Relaxed structures: P63/mmc MoS2(0001) on 6H SiC(0001)B

4 cells of MoS2(0001) on 4 of SiC(0001)B, with [2-1-10] along [11-20]; the film is strained by −3.2% and −3.2% in the plane and +2.0% along its normal. The learned potential PET-MAD placed the film on the substrate, for up to three pairs of terminations. DFT then relaxed up to 6 Å on each side of the interface, with the rest of the substrate held and the rest of the film rigid, and the same atoms of each slab alone.

The interface (36 C, 16 Mo, 32 S and 36 Si atoms), relaxed in r2SCAN+rVV10:
120
Lattice="6.1485 0 0 -3.0743 5.3248 0 0 0 60.48" pbc="T T F"
Si 0.003 1.832 7.533
Si -1.491 4.412 7.532
Si 1.49 4.412 7.534
C -0.001 0.001 7.756
C -1.518 2.674 7.787
C 1.524 2.672 7.784
C -0.001 5.307 7.785
Si 3.074 0.032 9.648
Si 1.565 2.648 9.647
Si 4.585 2.648 9.648
Si 0 0.001 9.759
C 0 1.78 10.294
C 3.074 1.776 10.313
C -1.533 4.436 10.294
C 1.532 4.436 10.293
Si 0 1.775 12.194
Si 3.074 1.775 12.194
Si -1.537 4.437 12.194
Si 1.537 4.437 12.194
C 1.537 0.887 12.82
C 4.611 0.887 12.82
C 0 3.55 12.82
C 3.074 3.55 12.82
Si 1.537 0.887 14.706
Si 4.611 0.887 14.706
Si 0 3.55 14.706
Si 3.074 3.55 14.706
C 0 0 15.33
C 3.074 0 15.33
C -1.537 2.662 15.33
C 1.537 2.662 15.33
Si 0 0 17.221
Si 3.074 0 17.221
Si -1.537 2.662 17.221
Si 1.537 2.662 17.221
C 1.537 0.887 17.852
C 4.611 0.887 17.852
C 0 3.55 17.852
C 3.074 3.55 17.852
Si 1.537 0.887 19.737
Si 4.611 0.887 19.737
Si 0 3.55 19.737
Si 3.074 3.55 19.737
C 0 1.775 20.363
C 3.074 1.775 20.363
C -1.537 4.437 20.363
C 1.537 4.437 20.363
Si 0 1.775 22.249
Si 3.074 1.775 22.249
Si -1.537 4.437 22.249
Si 1.537 4.437 22.249
C 0 0 22.873
C 3.074 0 22.873
C -1.537 2.662 22.873
C 1.537 2.662 22.873
Si 0 0.013 24.779
Si 3.075 0 24.75
Si -1.525 2.656 24.779
Si 1.526 2.656 24.779
C 3.075 1.77 25.353
C -1.532 4.44 25.353
C 1.533 4.44 25.353
C 0 1.775 25.523
Si 3.074 1.867 27.218
Si -1.617 4.391 27.218
Si 1.617 4.391 27.218
Si 0 1.775 27.555
C 3.074 3.55 27.829
C 1.636 0.831 27.944
C 4.513 0.831 27.944
C 0 3.663 27.944
Si 3.074 0 28.823
S 0.002 0.004 31.036
S -1.534 2.663 31.037
S 1.537 2.662 31.036
S 3.076 0.001 31.095
Mo 0.002 1.776 32.648
Mo 3.076 1.8 32.638
Mo -1.557 4.427 32.639
Mo 1.56 4.427 32.639
S 0.002 0 34.241
S 3.076 0.001 34.215
S -1.537 2.665 34.24
S 1.541 2.664 34.24
S 0.002 1.777 37.336
S 3.076 1.777 37.336
S -1.535 4.439 37.336
S 1.539 4.439 37.336
Mo 0.002 0.002 38.923
Mo 3.076 0.002 38.923
Mo -1.535 2.664 38.923
Mo 1.539 2.664 38.923
S 0.002 1.777 40.511
S 3.076 1.777 40.511
S -1.535 4.439 40.511
S 1.539 4.439 40.511
S 0.002 0.002 43.663
S 3.076 0.002 43.663
S -1.535 2.664 43.663
S 1.539 2.664 43.663
Mo 0.002 1.777 45.25
Mo 3.076 1.777 45.25
Mo -1.535 4.439 45.25
Mo 1.539 4.439 45.25
S 0.002 0.002 46.838
S 3.076 0.002 46.838
S -1.535 2.664 46.838
S 1.539 2.664 46.838
S -0.009 1.777 49.873
S 3.065 1.777 49.873
S -1.546 4.44 49.873
S 1.528 4.44 49.873
Mo 3.065 0.001 51.46
Mo 6.14 0.001 51.46
Mo 1.528 2.663 51.46
Mo 4.602 2.663 51.46
S -0.008 1.777 53.048
S 3.067 1.777 53.048
S -1.545 4.44 53.048
S 1.53 4.44 53.048

The strained slab of P63/mmc MoS2(0001) alone (16 Mo and 32 S atoms), relaxed in r2SCAN+rVV10:
48
Lattice="6.1485 0 0 -3.0743 5.3248 0 0 0 35.84" pbc="T T F"
S -0.001 0.004 6.958
S 3.074 0.005 6.958
S -1.538 2.667 6.958
S 1.537 2.667 6.958
Mo -0.001 1.778 8.545
Mo 3.073 1.778 8.545
Mo -1.539 4.44 8.546
Mo 1.536 4.44 8.546
S -0.002 0.004 10.132
S 3.073 0.005 10.132
S -1.538 2.666 10.132
S 1.537 2.666 10.132
S -0.007 1.773 13.17
S 3.068 1.773 13.17
S -1.544 4.435 13.17
S 1.531 4.435 13.17
Mo 1.531 2.66 14.758
Mo 4.605 2.66 14.758
Mo -0.007 5.322 14.758
Mo 3.068 5.322 14.758
S -0.007 1.773 16.345
S 3.068 1.773 16.345
S -1.544 4.435 16.345
S 1.531 4.435 16.345
S 1.531 2.66 19.497
S 4.605 2.66 19.497
S -0.007 5.322 19.497
S 3.068 5.322 19.497
Mo -0.007 1.773 21.084
Mo 3.068 1.773 21.084
Mo -1.544 4.435 21.084
Mo 1.531 4.435 21.084
S 1.531 2.66 22.672
S 4.605 2.66 22.672
S -0.007 5.322 22.672
S 3.068 5.322 22.672
S -0.017 1.774 25.707
S 3.057 1.774 25.707
S -1.554 4.436 25.707
S 1.52 4.436 25.707
Mo 1.52 2.659 27.294
Mo 4.594 2.659 27.294
Mo -0.017 5.322 27.294
Mo 3.057 5.322 27.294
S -0.016 1.773 28.882
S 3.059 1.773 28.882
S -1.553 4.436 28.882
S 1.521 4.436 28.882

The interface (36 C, 16 Mo, 32 S and 36 Si atoms), relaxed in r2SCAN+rVV10:
120
Lattice="6.1485 0 0 -3.0743 5.3248 0 0 0 60.48" pbc="T T F"
Si 1.538 0.93 7.494
Si 0.037 3.525 7.494
Si 3.036 3.524 7.493
C -1.538 4.434 7.741
C 0.026 1.786 7.779
C 3.053 1.784 7.775
C 1.537 4.404 7.778
Si -0.006 1.771 9.661
Si 3.081 1.769 9.659
Si 1.538 4.443 9.66
Si -1.538 4.436 9.752
C 3.078 0 10.294
C 6.144 0.002 10.294
C 1.538 2.662 10.313
C 4.61 2.658 10.294
Si 0 0 12.199
Si 3.074 0 12.199
Si -1.537 2.662 12.199
Si 1.537 2.662 12.199
C 0 1.775 12.83
C 3.074 1.775 12.83
C -1.537 4.437 12.83
C 1.537 4.437 12.83
Si 0 1.775 14.715
Si 3.074 1.775 14.715
Si -1.537 4.437 14.715
Si 1.537 4.437 14.715
C 1.537 0.887 15.341
C 4.611 0.887 15.341
C 0 3.55 15.341
C 3.074 3.55 15.341
Si 1.537 0.887 17.226
Si 4.611 0.887 17.226
Si 0 3.55 17.226
Si 3.074 3.55 17.226
C 0 0 17.851
C 3.074 0 17.851
C -1.537 2.662 17.851
C 1.537 2.662 17.851
Si 0 0 19.742
Si 3.074 0 19.742
Si -1.537 2.662 19.742
Si 1.537 2.662 19.742
C 1.537 0.887 20.373
C 4.611 0.887 20.373
C 0 3.55 20.373
C 3.074 3.55 20.373
Si 1.537 0.887 22.258
Si 4.611 0.887 22.258
Si 0 3.55 22.258
Si 3.074 3.55 22.258
C 0 1.775 22.884
C 3.074 1.775 22.884
C -1.537 4.437 22.884
C 1.537 4.437 22.884
Si 3.074 1.775 24.747
Si 0 1.763 24.788
Si -1.548 4.443 24.788
Si 1.547 4.443 24.788
C 3.074 0 25.349
C -1.537 2.662 25.349
C 1.537 2.662 25.349
C -0.001 0 25.523
Si 3.074 0.095 27.218
Si 1.619 2.615 27.218
Si 4.529 2.615 27.218
Si 0 0 27.555
C 3.074 1.775 27.844
C -0.001 1.887 27.946
C -1.44 4.381 27.947
C 1.439 4.381 27.946
Si 0 3.549 28.821
S 1.541 0.891 31.031
S 4.602 0.891 31.031
S 3.071 3.541 31.031
S -0.003 3.549 31.096
Mo -0.003 1.75 32.642
Mo 3.071 1.774 32.639
Mo -1.561 4.449 32.642
Mo 1.555 4.449 32.642
S 1.534 0.887 34.238
S 4.607 0.887 34.239
S -0.003 3.549 34.215
S 3.071 3.549 34.238
S 1.537 2.657 37.448
S 4.611 2.657 37.448
S 0 5.32 37.448
S 3.074 5.32 37.448
Mo 0 1.77 39.035
Mo 3.074 1.77 39.035
Mo -1.537 4.432 39.035
Mo 1.537 4.432 39.035
S 1.537 2.657 40.622
S 4.611 2.657 40.622
S 0 5.32 40.622
S 3.074 5.32 40.622
S 0 1.77 43.775
S 3.074 1.77 43.775
S -1.537 4.432 43.775
S 1.537 4.432 43.775
Mo 1.537 2.657 45.362
Mo 4.611 2.657 45.362
Mo 0 5.32 45.362
Mo 3.074 5.32 45.362
S 0 1.77 46.949
S 3.074 1.77 46.949
S -1.537 4.432 46.949
S 1.537 4.432 46.949
S 1.531 2.649 49.984
S 4.606 2.649 49.984
S -0.006 5.311 49.984
S 3.068 5.311 49.984
Mo -0.004 1.76 51.572
Mo 3.07 1.76 51.572
Mo -1.541 4.423 51.572
Mo 1.533 4.423 51.572
S 1.532 2.65 53.16
S 4.606 2.65 53.16
S -0.005 5.312 53.16
S 3.069 5.312 53.16

The interface (36 C, 16 Mo, 32 S and 36 Si atoms), relaxed in r2SCAN+rVV10:
120
Lattice="6.1485 0 0 -3.0743 5.3248 0 0 0 60.48" pbc="T T F"
C -1.537 4.437 7.243
Si 4.612 0.888 7.882
Si 1.535 0.819 8.131
Si -0.059 3.586 8.134
Si 3.133 3.585 8.132
C -0.014 1.767 8.591
C 3.088 1.767 8.587
C 1.537 4.454 8.591
C -1.537 4.438 8.948
Si -0.007 1.772 10.563
Si 3.079 1.77 10.561
Si 1.537 4.445 10.562
Si -1.538 4.436 10.73
C 3.091 0.009 11.214
C 6.13 0.011 11.214
C 4.609 2.641 11.215
C 1.536 2.662 11.165
Si 0 0 13.108
Si 3.074 0 13.108
Si -1.537 2.662 13.108
Si 1.537 2.662 13.108
C 0 1.775 13.739
C 3.074 1.775 13.739
C -1.537 4.437 13.739
C 1.537 4.437 13.739
Si 0 1.775 15.624
Si 3.074 1.775 15.624
Si -1.537 4.437 15.624
Si 1.537 4.437 15.624
C 1.537 0.887 16.25
C 4.611 0.887 16.25
C 0 3.55 16.25
C 3.074 3.55 16.25
Si 1.537 0.887 18.136
Si 4.611 0.887 18.136
Si 0 3.55 18.136
Si 3.074 3.55 18.136
C 0 0 18.76
C 3.074 0 18.76
C -1.537 2.662 18.76
C 1.537 2.662 18.76
Si 0 0 20.651
Si 3.074 0 20.651
Si -1.537 2.662 20.651
Si 1.537 2.662 20.651
C 1.537 0.887 21.282
C 4.611 0.887 21.282
C 0 3.55 21.282
C 3.074 3.55 21.282
Si 1.537 0.887 23.167
Si 4.611 0.887 23.167
Si 0 3.55 23.167
Si 3.074 3.55 23.167
C 0.001 1.774 23.785
C 3.073 1.774 23.784
C -1.537 4.439 23.784
C 1.537 4.437 23.773
Si -0.007 1.779 25.692
Si 3.08 1.779 25.691
Si -1.538 4.43 25.69
Si 1.537 4.437 25.662
C -1.538 2.663 26.264
C 1.536 2.677 26.276
C 0.012 5.318 26.274
C 3.061 5.318 26.276
Si 0.062 0.033 28.191
Si 3.008 0.038 28.186
Si 1.54 2.592 28.191
Si -1.536 2.662 28.239
C -0.009 1.78 28.675
C 3.087 1.78 28.678
C -1.536 4.423 28.677
S 1.531 0.894 31.378
S 4.606 0.894 31.379
S -0.005 3.557 31.379
S 3.069 3.557 31.379
Mo -0.004 0.007 32.964
Mo 3.067 0.008 32.964
Mo 1.532 2.667 32.964
Mo 4.606 2.669 32.959
S 1.532 0.894 34.558
S 4.606 0.895 34.554
S -0.006 3.556 34.554
S 3.07 3.556 34.554
S 3.069 0.005 37.68
S 6.143 0.005 37.68
S 1.532 2.667 37.68
S 4.606 2.667 37.68
Mo 1.532 0.893 39.268
Mo 4.606 0.893 39.268
Mo -0.005 3.555 39.268
Mo 3.069 3.555 39.268
S 3.069 0.005 40.855
S 6.143 0.005 40.855
S 1.532 2.667 40.855
S 4.606 2.667 40.855
S 1.532 0.893 44.007
S 4.606 0.893 44.007
S -0.005 3.555 44.007
S 3.069 3.555 44.007
Mo 3.069 0.005 45.594
Mo 6.143 0.005 45.594
Mo 1.532 2.667 45.594
Mo 4.606 2.667 45.594
S 1.532 0.893 47.182
S 4.606 0.893 47.182
S -0.005 3.555 47.182
S 3.069 3.555 47.182
S 3.059 0.006 50.217
S 6.133 0.006 50.217
S 1.522 2.668 50.217
S 4.596 2.668 50.217
Mo 1.521 0.891 51.804
Mo 4.596 0.891 51.804
Mo -0.016 3.554 51.804
Mo 3.059 3.554 51.804
S 3.06 0.006 53.392
S 6.134 0.006 53.392
S 1.523 2.668 53.392
S 4.597 2.668 53.392
